Relaxed structures: Pm-3m BaMoO3(100) on C2/m CuAl(001)

3 cells of BaMoO3(100) on 2 of CuAl(001), with [010] along [010]; the film is strained by +0.8% and −1.3% in the plane and +0.4% along its normal. The learned potential PET-MAD placed the film on the substrate, for up to three pairs of terminations. DFT then relaxed up to 6 Å on each side of the interface, with the rest of the substrate held and the rest of the film rigid, and the same atoms of each slab alone.

The interface (30 Al, 9 Ba, 30 Cu, 9 Mo and 27 O atoms), relaxed in r2SCAN+rVV10:
105
Lattice="4.0622 0 0 0 11.932 0 0 0 40.32" pbc="T T F"
Cu 4.061 2.421 6.503
Cu 2.03 8.387 6.503
Cu 2.027 4.031 6.551
Cu 4.058 9.997 6.551
Al 4.059 0.181 7.629
Al 2.028 6.147 7.629
Al 2.029 2.011 7.702
Al 4.06 7.977 7.702
Al 4.056 4.26 8.039
Al 2.025 10.226 8.039
Cu 2.03 0.346 9.369
Cu 4.06 1.959 9.367
Cu 4.061 6.312 9.369
Cu 2.029 7.925 9.367
Al 2.03 2.704 10.643
Cu 4.059 4.131 10.632
Al 2.031 5.558 10.59
Al 4.061 8.67 10.643
Cu 2.028 10.097 10.632
Al 4.062 11.524 10.59
Cu 2.031 0.349 11.897
Cu 0 6.315 11.897
Cu 0 1.987 11.964
Cu 2.031 7.953 11.964
Al 0 4.069 13.208
Al 2.031 10.035 13.208
Al 0 0.113 13.424
Al 2.031 6.079 13.424
Al 2.031 2.123 13.639
Al 0 8.088 13.639
Cu 2.031 4.204 14.883
Cu 0 10.17 14.883
Cu 0 5.842 14.951
Cu 2.031 11.808 14.951
Cu 2.031 2.064 16.229
Al 0 3.508 16.203
Cu 0 8.03 16.229
Al 2.031 9.474 16.203
Al 0 0.62 16.255
Al 2.031 6.586 16.255
Cu 2.031 4.234 17.544
Cu 0 10.218 17.471
Cu 0 5.885 17.569
Cu 2.031 11.847 17.564
Al 2.032 1.974 18.813
Al 0.001 7.98 18.806
Al 0.001 3.998 19.021
Al 2.032 9.973 19.019
Al 0.001 0.05 19.193
Al 2.032 6.022 19.268
Cu 2.032 3.75 20.502
Cu 2.032 8.114 20.478
Cu 0.001 2.126 20.571
Cu 0.001 9.742 20.616
Cu 0.001 11.903 21.698
Al 2.032 1.512 21.83
Al 0.001 4.239 21.849
Cu 2.032 5.935 21.77
Al 0.001 7.603 21.796
Al 2.032 10.361 21.855
Mo 0.001 1.883 23.7
O 2.032 1.894 23.696
O 0.001 3.901 23.708
O 0.001 7.959 23.681
O 2.032 9.95 23.707
Mo 0.001 9.958 23.709
Mo 0.001 5.938 23.769
O 2.032 5.939 23.868
O 0.001 11.886 23.944
Ba 2.032 3.921 25.716
Ba 2.032 7.933 25.725
O 0.001 1.999 25.787
O 0.001 9.855 25.797
Ba 2.032 11.893 25.776
O 0.001 5.932 25.855
O 2.032 1.948 27.804
Mo 0.001 1.951 27.807
O 0.001 3.938 27.816
Mo 0.001 5.925 27.819
O 2.032 5.925 27.819
O 0.001 7.915 27.819
Mo 0.001 9.902 27.81
O 2.032 9.906 27.808
O 0.001 11.893 27.791
O 0.003 1.95 29.803
Ba 2.029 3.934 29.802
O 0.003 5.927 29.803
Ba 2.029 7.911 29.802
O 0.003 9.905 29.803
Ba 2.029 11.889 29.802
Mo 0 1.946 31.842
Mo 0 5.924 31.842
Mo 0 9.901 31.842
O 2.034 1.947 31.863
O 0.004 3.934 31.856
O 2.034 5.924 31.863
O 0.004 7.912 31.856
O 2.034 9.901 31.863
O 0.004 11.889 31.856
Ba 2.034 3.935 33.78
Ba 2.034 7.913 33.78
Ba 2.034 11.89 33.78
O 0.001 1.945 33.856
O 0.001 5.922 33.856
O 0.001 9.9 33.856

The strained slab of Pm-3m BaMoO3(100) alone (9 Ba, 9 Mo and 27 O atoms), relaxed in r2SCAN+rVV10:
45
Lattice="4.0622 0 0 0 11.932 0 0 0 24" pbc="T T F"
O 2.035 1.954 6.997
O 0.005 3.944 6.97
O 2.035 5.932 6.997
O 0.005 7.921 6.97
O 2.035 9.909 6.997
O 0.005 11.898 6.97
Mo 0.004 1.954 7.059
Mo 0.004 5.932 7.059
Mo 0.004 9.909 7.059
Ba 2.035 3.943 8.923
Ba 2.035 7.92 8.923
Ba 2.035 11.898 8.923
O 0.005 1.954 9.015
O 0.005 5.932 9.015
O 0.005 9.909 9.015
Mo 0.004 1.954 11.024
O 2.035 1.954 11.011
O 0.005 3.943 11.01
Mo 0.004 5.932 11.024
O 2.035 5.931 11.011
O 0.005 7.92 11.01
Mo 0.004 9.909 11.024
O 2.035 9.909 11.011
O 0.005 11.898 11.01
O 0.006 1.956 13
Ba 2.032 3.94 12.999
O 0.006 5.934 13
Ba 2.032 7.918 12.999
O 0.006 9.911 13
Ba 2.032 11.895 12.999
Mo 0.004 1.953 15.039
Mo 0.004 5.93 15.039
Mo 0.004 9.907 15.039
O 2.037 1.953 15.061
O 0.007 3.941 15.053
O 2.037 5.93 15.061
O 0.007 7.918 15.053
O 2.037 9.908 15.061
O 0.007 11.895 15.053
Ba 2.037 3.942 16.977
Ba 2.037 7.919 16.977
Ba 2.037 11.896 16.977
O 0.004 1.952 17.053
O 0.004 5.929 17.053
O 0.004 9.906 17.053

The interface (30 Al, 9 Ba, 30 Cu, 9 Mo and 27 O atoms), relaxed in r2SCAN+rVV10:
105
Lattice="4.0622 0 0 0 11.932 0 0 0 40.32" pbc="T T F"
Cu 4.055 0.29 6.561
Al 2.024 1.685 6.555
Cu 2.024 6.256 6.561
Al 4.056 7.652 6.555
Al 4.056 4.882 6.7
Al 2.025 10.848 6.7
Cu 4.058 2.494 7.705
Cu 2.026 8.46 7.705
Cu 2.026 4.038 7.752
Cu 4.057 10.004 7.752
Al 0 0.186 9.047
Al 2.031 6.152 9.047
Al 2.03 2.207 9.293
Al 4.061 8.173 9.293
Al 4.058 4.18 9.538
Al 2.027 10.146 9.538
Cu 2.03 0.324 10.753
Cu 4.061 1.933 10.787
Cu 4.061 6.29 10.753
Cu 2.03 7.899 10.787
Al 2.031 5.571 12.042
Al 0 11.537 12.042
Al 2.031 2.684 12.094
Cu 0 4.128 12.068
Al 0 8.65 12.094
Cu 2.031 10.094 12.068
Cu 2.031 0.349 13.346
Cu 0 6.315 13.346
Cu 0 1.987 13.413
Cu 2.031 7.953 13.413
Al 0 4.069 14.658
Al 2.031 10.035 14.658
Al 0 0.113 14.873
Al 2.031 6.079 14.873
Al 2.031 2.123 15.088
Al 0 8.088 15.088
Cu 2.031 4.204 16.332
Cu 0 10.17 16.332
Cu 0 5.842 16.4
Cu 2.031 11.808 16.4
Al 0 0.617 17.726
Cu 2.031 2.06 17.67
Al 0 3.5 17.678
Al 2.031 6.574 17.713
Cu 0 8.027 17.699
Al 2.031 9.475 17.65
Cu 0 10.168 18.947
Cu 2.031 4.22 18.952
Cu 0 5.862 18.964
Cu 2.031 11.823 18.97
Al 2.031 1.951 20.241
Al 0 7.896 20.356
Al 2.031 10.041 20.503
Al 0 4.14 20.601
Al 2.031 6.025 20.619
Al 0 0.035 20.655
Cu 0 2.076 21.825
Cu 2.031 3.799 21.841
Cu 2.031 8.086 21.858
Cu 0 9.836 21.858
Mo 0 4.026 23.719
O 0 5.953 23.723
Mo 0 11.913 23.661
O 2.031 11.916 23.709
O 0 1.98 23.764
O 2.031 3.998 23.804
Mo 0 7.869 23.753
O 2.031 7.889 23.796
O 0 9.91 23.824
Ba 2.031 1.95 25.658
Ba 2.031 5.94 25.739
Ba 2.031 9.956 25.67
O 0 3.989 25.76
O 0 7.903 25.763
O 0 11.926 25.75
O 0 1.97 27.755
Mo 0 3.952 27.772
O 2.031 3.952 27.77
O 0 5.949 27.774
Mo 0 7.948 27.776
O 2.031 7.947 27.768
O 0 9.932 27.755
Mo 0 11.917 27.758
O 2.031 11.917 27.762
Ba 2.028 1.97 29.753
O 0.002 3.964 29.755
Ba 2.028 5.948 29.753
O 0.002 7.941 29.755
Ba 2.028 9.925 29.753
O 0.002 11.918 29.755
O 0.003 1.971 31.808
Mo 0 3.96 31.793
O 2.033 3.96 31.815
O 0.003 5.948 31.808
Mo 0 7.937 31.793
O 2.033 7.938 31.815
O 0.003 9.925 31.808
Mo 0 11.915 31.793
O 2.033 11.915 31.815
Ba 2.033 1.972 33.731
Ba 2.033 5.949 33.731
Ba 2.033 9.926 33.731
O 0.001 3.959 33.807
O 0.001 7.936 33.807
O 0.001 11.914 33.807

The interface (30 Al, 9 Ba, 30 Cu, 9 Mo and 27 O atoms), relaxed in r2SCAN+rVV10:
105
Lattice="4.0622 0 0 0 11.932 0 0 0 40.32" pbc="T T F"
Al 4.059 0.045 6.543
Al 2.028 6.011 6.543
Al 2.025 2.29 6.552
Al 4.056 8.256 6.552
Al 4.056 4.137 6.908
Al 2.025 10.103 6.908
Cu 2.03 0.354 8.107
Cu 4.059 1.963 8.144
Cu 4.061 6.32 8.107
Cu 2.028 7.929 8.144
Al 2.03 5.584 9.418
Al 4.061 11.55 9.418
Al 2.029 2.708 9.454
Cu 4.058 4.15 9.484
Al 4.06 8.674 9.454
Cu 2.027 10.116 9.484
Cu 2.029 0.366 10.743
Cu 4.06 6.332 10.743
Cu 4.06 1.979 10.767
Cu 2.029 7.945 10.767
Al 0 4.069 12.014
Al 2.031 10.035 12.014
Al 0 0.113 12.23
Al 2.031 6.079 12.23
Al 2.031 2.123 12.445
Al 0 8.088 12.445
Cu 2.031 4.204 13.689
Cu 0 10.17 13.689
Cu 0 5.842 13.757
Cu 2.031 11.808 13.757
Cu 2.031 2.064 15.035
Al 0 3.508 15.009
Cu 0 8.03 15.035
Al 2.031 9.474 15.009
Al 0 0.62 15.061
Al 2.031 6.586 15.061
Cu 2.031 4.252 16.313
Cu 0 10.218 16.313
Cu 0 5.889 16.38
Cu 2.031 11.855 16.38
Al 2.032 1.992 17.626
Al 0.001 7.954 17.648
Al 2.032 9.985 17.84
Al 0.001 4.048 17.879
Al 2.031 6.036 18.018
Al 0 0.045 18.079
Cu 0.001 2.13 19.281
Cu 2.032 3.775 19.332
Cu 2.032 8.101 19.297
Cu 0.001 9.743 19.318
Cu 2.032 5.951 20.527
Al 2.032 1.407 20.59
Al 2.032 10.492 20.644
Al 0.001 4.534 20.721
Al 0.001 7.385 20.705
Cu 0.001 11.91 20.668
Cu 0.001 2.167 21.794
Cu 2.032 8.177 21.832
Cu 0.001 9.736 21.831
Cu 2.032 3.722 21.853
Mo 0.001 4.005 23.731
O 0.001 5.93 23.732
Mo 0.001 7.852 23.717
Mo 0.001 11.899 23.701
O 2.032 11.898 23.737
O 0.001 1.949 23.756
O 2.032 3.979 23.802
O 2.032 7.878 23.794
O 0.001 9.9 23.791
Ba 2.032 1.938 25.672
Ba 2.032 5.93 25.736
Ba 2.032 9.91 25.671
O 0.001 11.896 25.745
O 0.001 3.961 25.776
O 0.001 7.877 25.786
O 0.001 1.945 27.759
Mo 0.001 3.926 27.782
O 2.032 3.927 27.779
O 0.001 5.923 27.784
Mo 0.001 7.921 27.78
O 2.032 7.92 27.781
O 0.001 9.901 27.759
Mo 0.001 11.888 27.762
O 2.032 11.888 27.763
Ba 2.029 1.942 29.761
O 0.003 3.935 29.762
Ba 2.029 5.919 29.761
O 0.003 7.913 29.762
Ba 2.029 9.897 29.761
O 0.003 11.89 29.762
O 0.004 1.942 31.814
Mo 0.001 3.932 31.8
O 2.034 3.932 31.822
O 0.004 5.92 31.814
Mo 0.001 7.909 31.8
O 2.034 7.909 31.822
O 0.004 9.897 31.814
Mo 0.001 11.886 31.8
O 2.034 11.886 31.822
Ba 2.034 1.943 33.739
Ba 2.034 5.92 33.739
Ba 2.034 9.898 33.739
O 0.001 3.93 33.814
O 0.001 7.908 33.814
O 0.001 11.885 33.814
